Relaxed surfaces of HfNbSb (I4/mmm)

Miller indices refer to the conventional cell with roughly a = 4.2 Å, c = 14.7 Å. A slab's termination, or an adsorbate's site, needn't be the most stable one. Unless it was free, the lattice is the bulk crystal's, which may come from another functional.

A (001) slab (2 Hf, 2 Nb and 2 Sb atoms), relaxed in RPBE:
6
Lattice="4.1764 0 0 0 4.1764 0 0 0 19.7548" pbc="T T F"
Sb 2.088 2.088 7.653
Hf 0 0 7.766
Nb 2.088 0 9.877
Nb 0 2.088 9.877
Hf 0 0 11.989
Sb 2.088 2.088 12.102

A (001) slab with CO added as an adsorbate (1 C, 4 Hf, 4 Nb, 1 O and 4 Sb atoms), relaxed in RPBE with the first 8 atoms held:
14
Lattice="4.1764 4.1764 0 -4.1764 4.1764 0 0 0 19.7548" pbc="T T F"
Sb -2.088 2.088 6.403
Sb 2.088 2.088 6.403
Hf 0 0 6.516
Hf 0 4.176 6.516
Nb 0 2.088 8.627
Nb -2.088 4.176 8.627
Nb 2.088 4.176 8.627
Nb 0 6.265 8.627
Hf 0 0 10.77
Sb -2.088 2.089 10.854
Sb 2.088 2.088 10.854
Hf 0 4.177 10.9
C -0.003 4.181 13.139
O -0.006 4.185 14.299

A (001) slab with CO added as an adsorbate (1 C, 4 Hf, 4 Nb, 1 O and 4 Sb atoms), relaxed in RPBE with the first 8 atoms held:
14
Lattice="4.1764 4.1764 0 -4.1764 4.1764 0 0 0 19.7548" pbc="T T F"
Sb -2.088 2.088 6.403
Sb 2.088 2.088 6.403
Hf 0 0 6.516
Hf 0 4.176 6.516
Nb 0 2.088 8.627
Nb -2.088 4.176 8.627
Nb 2.088 4.176 8.627
Nb 0 6.265 8.627
Sb -1.839 6.258 10.813
Sb 1.838 6.257 10.813
Hf 0 0.353 11.012
Hf 0 3.84 11.006
C 0 1.891 12.577
O 0 2.947 13.201
